Relaxed structures from a DFT study of one Ru atom on free-standing pristine graphene, at 6% biaxial tension

They can include metastable forms and reference structures, such as a clean host or a free molecule. Learned potentials proposed many of the starting structures, and made any amorphous part.

A slab (C72Ru), relaxed in r2SCAN+rVV10:
73
Lattice="15.6122 0 0 -7.8061 13.5206 0 0 0 14" pbc="T T F"
C 1.282 0.723 6.179
C 3.911 0.725 6.2
C 6.491 0.738 6.201
C 9.088 0.742 6.202
C 11.685 0.738 6.201
C 14.265 0.725 6.199
C -0.035 1.483 6.178
C 2.599 1.483 6.179
C 5.195 1.484 6.201
C 7.792 1.493 6.201
C 10.384 1.493 6.201
C 12.981 1.484 6.2
C -0.035 3.004 6.179
C 2.599 3.003 6.179
C 5.195 3.002 6.201
C 7.792 2.994 6.201
C 10.384 2.994 6.201
C 12.981 3.002 6.2
C 6.491 3.749 6.201
C 9.088 3.745 6.202
C 11.685 3.749 6.201
C -1.347 3.761 6.199
C 1.282 3.764 6.179
C 3.911 3.761 6.2
C 6.489 5.25 6.201
C 11.687 5.25 6.201
C -1.332 5.253 6.201
C 1.282 5.279 6.2
C 3.896 5.252 6.201
C 9.088 5.25 6.202
C -2.627 6.002 6.201
C -0.017 6.012 6.201
C 2.581 6.011 6.201
C 5.19 6.002 6.201
C 7.79 6.001 6.202
C 10.386 6.001 6.201
C -2.623 7.506 6.201
C -0.019 7.507 6.201
C 2.583 7.507 6.201
C 5.187 7.505 6.202
C 7.789 7.5 6.202
C 10.387 7.5 6.202
C 9.088 8.249 6.202
C -3.921 8.253 6.202
C -1.323 8.256 6.201
C 1.282 8.256 6.201
C 3.887 8.256 6.202
C 6.485 8.253 6.202
C -3.919 9.751 6.201
C -1.321 9.754 6.202
C 1.282 9.758 6.202
C 3.885 9.754 6.202
C 6.484 9.751 6.201
C 9.088 9.751 6.201
C -5.223 10.5 6.201
C -2.619 10.502 6.201
C -0.017 10.507 6.202
C 2.581 10.507 6.202
C 5.183 10.502 6.201
C 7.787 10.5 6.201
C -5.225 11.996 6.201
C -2.616 12.005 6.201
C -0.016 12.006 6.202
C 2.58 12.006 6.201
C 5.18 12.005 6.201
C 7.789 11.996 6.201
C -6.524 12.728 6.2
C -3.911 12.755 6.201
C -1.317 12.757 6.201
C 1.282 12.757 6.202
C 3.881 12.757 6.201
C 6.474 12.755 6.2
Ru 1.278 2.242 7.822

A slab (C72Ru), relaxed in r2SCAN+rVV10:
73
Lattice="15.6122 0 0 -7.8061 13.5206 0 0 0 14" pbc="T T F"
C 1.325 0.776 6.178
C 3.921 0.774 6.2
C 6.518 0.766 6.201
C 9.11 0.766 6.202
C 11.707 0.774 6.202
C 14.303 0.776 6.18
C 0.007 1.536 6.179
C 2.637 1.534 6.199
C 5.217 1.521 6.2
C 7.814 1.517 6.202
C 10.41 1.521 6.202
C 12.991 1.533 6.2
C 2.621 3.025 6.2
C 5.215 3.022 6.201
C 7.814 3.023 6.202
C 10.413 3.022 6.202
C 13.006 3.025 6.201
C 0.008 3.051 6.199
C -1.292 3.784 6.201
C 1.307 3.784 6.2
C 3.916 3.774 6.2
C 6.516 3.773 6.201
C 9.111 3.773 6.202
C 11.711 3.774 6.201
C -1.293 5.279 6.201
C 1.309 5.279 6.2
C 3.913 5.278 6.201
C 6.515 5.272 6.202
C 9.112 5.272 6.202
C 11.715 5.278 6.202
C -2.597 6.029 6.202
C 0.007 6.028 6.201
C 2.612 6.029 6.201
C 5.211 6.025 6.202
C 7.814 6.021 6.202
C 10.416 6.025 6.202
C -2.595 7.526 6.202
C 0.008 7.531 6.201
C 2.611 7.526 6.202
C 5.209 7.523 6.202
C 7.814 7.523 6.202
C 10.418 7.523 6.202
C -3.894 8.274 6.202
C -1.291 8.279 6.202
C 1.306 8.279 6.202
C 3.908 8.274 6.202
C 6.513 8.272 6.202
C 9.115 8.272 6.202
C -3.89 9.777 6.201
C -1.29 9.778 6.202
C 1.305 9.778 6.202
C 3.905 9.777 6.202
C 6.514 9.768 6.202
C 9.113 9.768 6.202
C -5.185 10.527 6.201
C -2.591 10.53 6.201
C 0.007 10.529 6.202
C 2.606 10.529 6.202
C 5.2 10.527 6.202
C 7.813 10.5 6.201
C -5.169 12.018 6.2
C -2.589 12.031 6.201
C 0.008 12.035 6.202
C 2.605 12.031 6.202
C 5.185 12.018 6.201
C 7.814 12.016 6.18
C -6.482 12.776 6.179
C -3.886 12.777 6.201
C -1.289 12.785 6.202
C 1.304 12.785 6.202
C 3.901 12.777 6.202
C 6.497 12.776 6.18
Ru 0.011 0.019 7.822

A slab (C72Ru, net moment 2 μB), relaxed in r2SCAN+rVV10:
73
Lattice="15.6122 0 0 -7.8061 13.5206 0 0 0 14" pbc="T T F"
C 9.099 0.728 6.413
C 11.681 0.69 6.413
C 6.517 0.754 6.43
C 7.819 1.492 6.416
C 10.404 1.466 6.416
C 5.258 3.045 6.427
C 7.839 2.989 6.413
C 10.435 2.967 6.429
C 9.137 3.725 6.416
C 6.542 3.757 6.408
C 3.984 3.863 6.415
C 6.534 5.249 6.394
C 9.132 5.223 6.411
C 11.731 5.235 6.437
C 3.951 5.328 6.381
C 1.351 5.383 6.415
C -2.607 6.022 6.429
C 5.231 6.02 6.382
C 7.826 5.972 6.397
C 10.423 5.972 6.418
C 0.006 6.077 6.427
C 2.637 6.087 6.381
C -2.62 7.519 6.416
C -0.019 7.545 6.408
C 2.596 7.542 6.382
C 5.196 7.484 6.377
C 7.807 7.452 6.389
C 10.409 7.466 6.408
C -3.922 8.245 6.413
C 3.881 8.243 6.377
C 6.481 8.185 6.379
C 9.1 8.191 6.397
C -1.333 8.284 6.413
C 1.277 8.284 6.394
C 6.443 9.636 6.378
C -3.935 9.744 6.417
C 3.846 9.707 6.379
C 9.072 9.667 6.399
C -1.345 9.777 6.417
C 1.257 9.764 6.397
C 7.73 10.326 6.391
C 5.122 10.399 6.378
C -5.245 10.462 6.413
C -2.65 10.522 6.429
C -0.045 10.521 6.412
C 2.548 10.488 6.39
C 7.687 11.765 6.385
C 5.076 11.858 6.39
C -0.042 12.013 6.418
C 2.542 11.977 6.397
C 6.343 12.541 6.385
C 1.26 12.749 6.409
C 3.834 12.691 6.399
C -1.334 12.778 6.438
C 3.958 0.812 6.549
C 12.996 1.412 6.479
C 5.244 1.526 6.454
C 13.059 2.983 6.51
C 2.722 3.194 6.514
C 11.75 3.72 6.457
C -1.278 3.835 6.549
C 1.403 3.956 6.514
C -1.302 5.306 6.453
C -5.278 11.962 6.48
C -2.656 12.037 6.457
C -3.948 12.802 6.511
C 14.121 0.46 6.567
C -6.664 12.46 6.567
C 2.786 1.724 6.719
C 0.098 3.276 6.719
C 1.568 1.373 7.248
C 0.403 2.046 7.248
Ru 0.1 0.176 7.623

A slab (C72Ru), relaxed in r2SCAN+rVV10:
73
Lattice="15.6122 0 0 -7.8061 13.5206 0 0 0 14" pbc="T T F"
Ru -0.001 0.001 6.547
C 13.782 0.657 7.029
C 1.487 1.256 7.015
C 0.345 1.916 7.013
C 8.148 11.606 7.032
C -6.324 12.266 7.035
C 5.976 12.86 7.028
C 3.977 0.78 7.346
C 12.776 1.567 7.286
C 2.776 1.671 7.283
C 12.947 3.054 7.345
C 0.059 3.239 7.281
C -1.314 3.834 7.344
C 6.491 9.684 7.347
C 7.863 10.28 7.288
C 5.14 10.465 7.348
C -5.032 11.85 7.289
C 4.97 11.95 7.287
C -3.829 12.741 7.347
C 6.502 0.752 7.437
C 11.525 0.767 7.395
C 5.235 1.517 7.416
C 7.771 1.509 7.449
C 10.29 1.514 7.44
C 5.236 3.045 7.435
C 7.794 3.01 7.448
C 10.356 3.011 7.434
C 2.708 3.156 7.394
C 6.514 3.773 7.446
C 9.086 3.755 7.445
C 11.68 3.775 7.414
C 1.378 3.923 7.393
C 3.971 3.852 7.441
C 9.107 5.244 7.447
C -1.305 5.292 7.414
C 6.516 5.265 7.448
C 11.708 5.255 7.435
C 1.349 5.365 7.44
C -2.601 6.007 7.436
C 5.227 6.035 7.449
C 7.816 5.991 7.446
C 10.418 5.975 7.447
C 0.019 6.057 7.434
C -2.58 7.485 7.447
C 0.01 7.528 7.446
C 2.612 7.544 7.449
C 5.206 7.512 7.437
C 7.824 7.463 7.434
C 6.501 8.227 7.416
C 9.154 8.154 7.439
C -1.291 8.255 7.447
C 1.3 8.275 7.448
C 3.902 8.265 7.438
C 9.183 9.597 7.395
C -3.835 9.669 7.439
C -1.292 9.746 7.445
C 3.873 9.744 7.417
C 1.279 9.764 7.447
C -5.099 10.365 7.395
C -2.571 10.475 7.434
C -0.013 10.509 7.448
C 2.55 10.508 7.436
C -2.572 12.003 7.415
C -0.035 12.01 7.449
C 2.484 12.005 7.441
C -1.305 12.767 7.437
C 3.718 12.751 7.396
C 9.025 0.753 7.453
C 3.946 5.327 7.453
C 2.639 6.081 7.453
C 10.445 7.439 7.451
C -3.861 8.193 7.451
C 1.218 12.766 7.453

A slab (C72Ru), relaxed in r2SCAN+rVV10:
73
Lattice="15.6122 0 0 -7.8061 13.5206 0 0 0 14" pbc="T T F"
C 9.025 0.753 6.548
C 3.946 5.326 6.548
C 2.639 6.08 6.548
C 10.445 7.438 6.548
C -3.86 8.193 6.548
C 1.219 12.765 6.548
C 6.502 0.751 6.564
C 11.525 0.767 6.607
C 5.235 1.516 6.585
C 7.771 1.508 6.552
C 10.29 1.513 6.561
C 5.236 3.044 6.566
C 7.794 3.01 6.553
C 10.356 3.011 6.566
C 2.708 3.155 6.606
C 6.514 3.772 6.554
C 9.086 3.754 6.554
C 11.68 3.775 6.586
C 1.378 3.923 6.605
C 3.972 3.851 6.561
C 9.107 5.244 6.553
C -1.305 5.292 6.585
C 6.516 5.264 6.553
C 11.708 5.254 6.564
C 1.349 5.365 6.56
C -2.601 6.007 6.564
C 5.227 6.034 6.552
C 7.816 5.99 6.555
C 10.418 5.975 6.552
C 0.019 6.057 6.565
C -2.579 7.484 6.552
C 0.01 7.528 6.554
C 2.612 7.544 6.552
C 5.206 7.511 6.564
C 7.825 7.462 6.567
C 6.501 8.226 6.586
C 9.154 8.154 6.562
C -1.291 8.255 6.552
C 1.301 8.275 6.552
C 3.902 8.264 6.564
C 9.183 9.596 6.608
C -3.835 9.668 6.561
C -1.292 9.746 6.554
C 3.874 9.743 6.586
C 1.28 9.764 6.554
C -5.098 10.364 6.607
C -2.571 10.474 6.566
C -0.012 10.509 6.552
C 2.55 10.507 6.566
C -2.571 12.003 6.585
C -0.035 12.01 6.552
C 2.484 12.005 6.561
C -1.304 12.767 6.563
C 3.719 12.751 6.607
C 3.978 0.779 6.655
C 12.777 1.568 6.716
C 2.776 1.67 6.715
C 12.947 3.054 6.655
C 0.058 3.239 6.715
C -1.314 3.834 6.654
C 6.492 9.684 6.656
C 7.864 10.279 6.717
C 5.141 10.464 6.656
C -5.031 11.848 6.716
C 4.971 11.95 6.716
C -3.829 12.739 6.655
C 13.782 0.658 6.976
C 1.486 1.255 6.976
C 0.344 1.915 6.976
C 8.15 11.604 6.978
C -6.321 12.263 6.977
C 5.976 12.86 6.975
Ru 0.001 0 7.452
